Relaxed structures: Cmcm ZrSi2(021) on Fddd Sc2S3(001)

5 cells of ZrSi2(021) on 4 of Sc2S3(001), with [5-12] along [3-10]; the film is strained by +4.7% and −3.7% in the plane and −0.6% along its normal. The learned potential PET-MAD placed the film on the substrate, for up to three pairs of terminations. DFT then relaxed up to 6 Å on each side of the interface, with the rest of the substrate held and the rest of the film rigid, and the same atoms of each slab alone.

The interface (96 S, 64 Sc, 80 Si and 40 Zr atoms), relaxed in r2SCAN+rVV10:
280
Lattice="-2.1913 12.0362 0 -12.7411 0 0 0 0 48" pbc="T T F"
S -10.482 1.589 7.032
S -4.112 1.589 7.032
S -12.912 4.431 7.028
S -6.541 4.431 7.028
S -8.393 7.607 7.032
S -2.022 7.607 7.032
S -10.822 10.449 7.028
S -4.452 10.449 7.028
Sc -8.512 3.014 7.293
Sc -2.142 3.014 7.293
Sc -12.793 9.032 7.293
Sc -6.422 9.032 7.293
Sc -9.556 0.003 8.804
Sc -3.186 0.003 8.804
Sc -11.699 3.011 8.768
Sc -5.329 3.011 8.768
Sc -7.467 6.021 8.804
Sc -1.096 6.021 8.804
Sc -9.61 9.029 8.768
Sc -3.239 9.029 8.768
S -7.459 1.504 8.897
S -1.089 1.504 8.897
S -9.569 4.516 8.898
S -3.199 4.516 8.898
S -11.74 7.522 8.897
S -5.369 7.522 8.897
S -13.85 10.534 8.898
S -7.479 10.534 8.898
S -10.609 1.573 10.632
S -4.239 1.573 10.632
S -12.782 4.447 10.633
S -6.412 4.447 10.633
S -8.52 7.591 10.632
S -2.149 7.591 10.632
S -10.693 10.466 10.633
S -4.322 10.466 10.633
Sc -8.512 3.01 10.748
Sc -2.141 3.01 10.748
Sc -12.793 9.028 10.748
Sc -6.422 9.028 10.748
Sc -11.696 3.009 12.51
Sc -5.326 3.009 12.51
Sc -9.607 9.027 12.51
Sc -3.236 9.027 12.51
S -7.441 1.571 12.569
S -1.07 1.571 12.569
S -9.581 4.447 12.569
S -3.211 4.447 12.569
S -11.722 7.589 12.569
S -5.351 7.589 12.569
S -13.862 10.465 12.569
S -7.492 10.465 12.569
Sc -6.371 0 14.302
Sc 0 0 14.302
Sc -10.652 6.018 14.302
Sc -4.281 6.018 14.302
S -10.66 1.552 14.355
S -4.289 1.552 14.355
Sc -8.511 3.009 14.408
Sc -2.14 3.009 14.408
S -12.733 4.467 14.355
S -6.362 4.467 14.355
S -8.57 7.57 14.355
S -2.199 7.57 14.355
Sc -12.792 9.027 14.408
Sc -6.421 9.027 14.408
S -10.643 10.485 14.355
S -4.273 10.485 14.355
S -7.378 1.483 16.142
S -1.008 1.483 16.142
S -9.644 4.536 16.142
S -3.273 4.536 16.142
S -11.659 7.501 16.142
S -5.288 7.501 16.142
S -13.925 10.554 16.142
S -7.554 10.554 16.142
Sc -11.696 3.009 16.2
Sc -5.326 3.009 16.2
Sc -9.607 9.027 16.2
Sc -3.236 9.027 16.2
Sc -6.371 0 18.023
Sc 0 0 18.023
Sc -10.652 6.018 18.023
Sc -4.281 6.018 18.023
S -10.689 1.526 18.082
S -4.318 1.526 18.082
S -12.704 4.492 18.082
S -6.333 4.492 18.082
S -8.599 7.545 18.082
S -2.229 7.545 18.082
S -10.614 10.51 18.082
S -4.244 10.51 18.082
Sc -9.556 0 19.816
Sc -3.185 0 19.816
Sc -7.466 6.018 19.816
Sc -1.096 6.018 19.816
S -7.407 1.457 19.868
S -1.037 1.457 19.868
Sc -11.696 3.009 19.921
Sc -5.326 3.009 19.921
S -9.615 4.561 19.868
S -3.244 4.561 19.868
S -11.688 7.476 19.868
S -5.318 7.476 19.868
Sc -9.607 9.027 19.921
Sc -3.236 9.027 19.921
S -13.896 10.579 19.868
S -7.525 10.579 19.868
Sc -6.371 0 21.714
Sc 0 0 21.714
S -10.626 1.438 21.655
S -4.255 1.438 21.655
S -12.767 4.58 21.655
S -6.396 4.58 21.655
Sc -10.652 6.018 21.714
Sc -4.281 6.018 21.714
S -8.536 7.456 21.655
S -2.166 7.456 21.655
S -10.677 10.598 21.655
S -4.306 10.598 21.655
Sc -3.188 0.015 23.499
Sc -7.458 6.024 23.513
Sc -1.097 6.008 23.535
Sc -11.774 12.025 23.51
S -7.445 1.408 23.555
S -1.098 1.5 23.621
S -9.549 4.567 23.55
S -3.218 4.602 23.643
S -11.747 7.443 23.556
S -5.363 7.487 23.584
S -13.916 10.643 23.604
S -7.467 10.569 23.572
S -4.296 1.543 25.269
Sc -8.483 2.938 25.262
Sc -12.827 9.054 25.267
S -10.71 10.503 25.27
S -4.346 10.592 25.342
S -10.563 1.426 25.406
Sc -2.183 3.018 25.368
S -6.395 4.545 25.364
S -12.816 4.563 25.444
Sc -10.638 6.017 25.357
Sc -4.294 6.096 25.411
S -8.484 7.473 25.382
S -2.124 7.496 25.393
Sc -6.401 9.064 25.351
Sc -8.598 11.969 25.384
Sc -0.02 0.09 25.466
Sc -3.305 0.062 27.007
S -9.509 4.354 27.034
S -11.632 7.672 27.003
S -7.531 1.388 27.113
Sc -7.435 6.007 27.098
S -13.844 10.561 27.116
S -1.288 1.592 27.244
Sc -13.753 6.104 27.213
S -5.396 7.572 27.244
S -7.439 10.492 27.178
Sc -11.698 11.883 27.157
S -3.287 4.684 27.299
Si -5.019 1.321 28.895
Si -8.048 3.836 28.925
Si -14.203 8.265 28.928
Si -4.238 10.697 28.94
Si -11.073 6.023 29.026
Si -6.738 8.016 29.291
Si -9.796 10.593 29.259
Si -10.428 0.987 29.448
Si -3.385 5.656 29.37
Si -13.341 3.391 29.522
Zr -11.486 8.526 29.849
Zr -14.36 10.908 29.805
Zr -2.344 1.315 29.876
Zr -7.629 1.246 29.962
Zr -5.394 3.765 29.961
Zr -6.887 10.789 29.989
Zr -8.513 6.192 30.146
Zr -10.588 3.606 30.243
Zr -3.94 8.341 30.175
Zr -13.544 5.946 30.379
Si -8.812 8.863 30.72
Si -12.393 1.506 30.811
Si -11.657 11.192 30.802
Si -2.658 3.9 30.86
Si -5.784 6.375 30.863
Si -4.829 1.438 31.218
Si -13.875 8.633 31.203
Si -4.079 11.059 31.218
Si -7.811 3.877 31.301
Si -10.886 6.281 31.35
Si -9.268 2.163 32.101
Si -5.564 9.432 32.117
Si -8.537 11.833 32.059
Si -12.263 4.552 32.193
Si -2.567 7.019 32.181
Si -1.687 2.093 32.528
Si -4.666 4.514 32.53
Si -10.652 9.325 32.496
Si -13.63 11.728 32.506
Si -7.619 6.92 32.588
Zr -3.49 0.106 33.182
Zr -6.456 2.507 33.185
Zr -9.453 4.926 33.223
Zr -12.481 7.343 33.22
Zr -2.699 9.744 33.174
Zr -7.97 9.559 33.435
Zr -11.703 2.293 33.467
Zr -1.973 4.719 33.482
Zr -4.963 7.145 33.473
Zr -10.93 11.948 33.467
Si -0.79 0.31 34.157
Si -3.777 2.718 34.157
Si -6.764 5.125 34.157
Si -9.75 7.532 34.157
Si -12.737 9.939 34.157
Si -5.916 0.225 34.502
Si -8.903 2.632 34.502
Si -11.889 5.04 34.502
Si -2.135 7.447 34.502
Si -5.121 9.854 34.502
Si -10.354 1.001 35.437
Si -13.34 3.408 35.437
Si -3.586 5.815 35.437
Si -6.572 8.223 35.437
Si -9.559 10.63 35.437
Si -2.742 0.91 35.781
Si -5.728 3.317 35.781
Si -8.714 5.724 35.781
Si -11.701 8.132 35.781
Si -1.946 10.539 35.781
Zr -7.516 1.316 36.437
Zr -10.502 3.723 36.437
Zr -13.489 6.13 36.437
Zr -3.734 8.537 36.437
Zr -6.721 10.945 36.437
Zr -12.785 1.112 36.715
Zr -3.031 3.519 36.715
Zr -6.017 5.927 36.715
Zr -9.004 8.334 36.715
Zr -11.99 10.741 36.715
Si -4.806 1.53 37.379
Si -7.793 3.937 37.379
Si -10.779 6.345 37.379
Si -13.766 8.752 37.379
Si -4.011 11.159 37.379
Si -9.917 1.467 37.81
Si -12.903 3.874 37.81
Si -3.149 6.281 37.81
Si -6.135 8.688 37.81
Si -9.122 11.096 37.81
Si -1.629 2.22 38.697
Si -4.616 4.628 38.697
Si -7.602 7.035 38.697
Si -10.589 9.442 38.697
Si -13.575 11.849 38.697
Si -6.814 2.072 39.09
Si -9.8 4.48 39.09
Si -12.787 6.887 39.09
Si -3.032 9.294 39.09
Si -6.019 11.701 39.09
Zr -8.621 0.048 39.768
Zr -11.608 2.455 39.768
Zr -1.853 4.862 39.768
Zr -4.84 7.269 39.768
Zr -7.826 9.676 39.768
Zr -4.081 2.308 39.973
Zr -7.067 4.715 39.973
Zr -10.054 7.123 39.973
Zr -13.04 9.53 39.973
Zr -3.286 11.937 39.973
Si -5.796 0.317 40.502
Si -8.783 2.724 40.502
Si -11.769 5.132 40.502
Si -2.014 7.539 40.502
Si -5.001 9.946 40.502
Si -1.489 2.378 41.024
Si -4.476 4.786 41.024
Si -7.462 7.193 41.024
Si -10.449 9.6 41.024
Si -13.435 12.007 41.024

The strained slab of Cmcm ZrSi2(021) alone (80 Si and 40 Zr atoms), relaxed in r2SCAN+rVV10:
120
Lattice="-2.1913 12.0362 0 -12.7411 0 0 0 0 25.6" pbc="T T F"
Si -5.081 1.222 6.753
Si -8.067 3.629 6.754
Si -11.054 6.036 6.754
Si -14.04 8.443 6.753
Si -4.285 10.851 6.753
Si -10.514 0.903 7.186
Si -0.759 3.31 7.186
Si -3.745 5.717 7.186
Si -6.732 8.124 7.186
Si -9.718 10.532 7.186
Zr -2.485 1.317 7.796
Zr -5.472 3.725 7.796
Zr -8.458 6.132 7.796
Zr -11.445 8.539 7.796
Zr -14.431 10.946 7.796
Zr -7.647 1.179 8.025
Zr -10.633 3.586 8.025
Zr -13.62 5.993 8.025
Zr -3.865 8.4 8.025
Zr -6.852 10.807 8.025
Si -12.463 1.571 8.615
Si -2.708 3.978 8.615
Si -5.695 6.385 8.615
Si -8.681 8.792 8.615
Si -11.668 11.2 8.615
Si -4.916 1.408 9.074
Si -7.903 3.815 9.074
Si -10.889 6.223 9.074
Si -13.876 8.63 9.074
Si -4.121 11.037 9.074
Si -9.353 2.159 9.964
Si -12.34 4.567 9.964
Si -2.585 6.974 9.964
Si -5.571 9.381 9.964
Si -8.558 11.788 9.964
Si -1.697 2.11 10.37
Si -4.684 4.517 10.37
Si -7.67 6.924 10.37
Si -10.656 9.331 10.37
Si -13.643 11.739 10.37
Zr -3.499 0.116 11.027
Zr -6.485 2.523 11.027
Zr -9.472 4.93 11.027
Zr -12.458 7.337 11.027
Zr -2.703 9.745 11.027
Zr -11.741 2.324 11.32
Zr -1.986 4.731 11.32
Zr -4.973 7.138 11.32
Zr -7.959 9.546 11.32
Zr -10.945 11.953 11.32
Si -0.8 0.318 11.991
Si -3.787 2.725 11.991
Si -6.773 5.132 11.991
Si -9.76 7.54 11.991
Si -12.746 9.947 11.991
Si -5.926 0.233 12.336
Si -8.912 2.64 12.336
Si -11.899 5.047 12.336
Si -2.144 7.454 12.336
Si -5.131 9.861 12.336
Si -10.364 1.008 13.272
Si -13.35 3.416 13.272
Si -3.595 5.823 13.272
Si -6.582 8.23 13.272
Si -9.569 10.637 13.272
Si -2.751 0.917 13.615
Si -5.738 3.325 13.615
Si -8.724 5.732 13.615
Si -11.711 8.139 13.615
Si -1.956 10.546 13.615
Zr -7.526 1.323 14.271
Zr -10.512 3.73 14.271
Zr -13.499 6.138 14.271
Zr -3.744 8.545 14.271
Zr -6.73 10.952 14.271
Zr -12.795 1.12 14.55
Zr -3.04 3.527 14.55
Zr -6.027 5.934 14.55
Zr -9.013 8.341 14.55
Zr -12 10.749 14.55
Si -4.816 1.538 15.214
Si -7.802 3.945 15.214
Si -10.789 6.352 15.214
Si -13.775 8.759 15.214
Si -4.021 11.166 15.214
Si -9.927 1.474 15.644
Si -12.913 3.881 15.644
Si -3.158 6.289 15.644
Si -6.145 8.696 15.644
Si -9.131 11.103 15.644
Si -1.639 2.228 16.531
Si -4.626 4.635 16.531
Si -7.612 7.042 16.531
Si -10.599 9.449 16.531
Si -13.585 11.857 16.531
Si -6.824 2.08 16.924
Si -9.81 4.487 16.924
Si -12.797 6.894 16.924
Si -3.042 9.302 16.924
Si -6.028 11.709 16.924
Zr -8.631 0.055 17.602
Zr -11.618 2.462 17.602
Zr -1.863 4.87 17.602
Zr -4.849 7.277 17.602
Zr -7.836 9.684 17.602
Zr -4.091 2.316 17.807
Zr -7.077 4.723 17.807
Zr -10.064 7.13 17.807
Zr -13.05 9.537 17.807
Zr -3.295 11.945 17.807
Si -5.806 0.325 18.336
Si -8.793 2.732 18.336
Si -11.779 5.139 18.336
Si -2.024 7.546 18.336
Si -5.011 9.954 18.336
Si -1.499 2.386 18.858
Si -4.485 4.793 18.858
Si -7.472 7.2 18.858
Si -10.458 9.608 18.858
Si -13.445 12.015 18.858
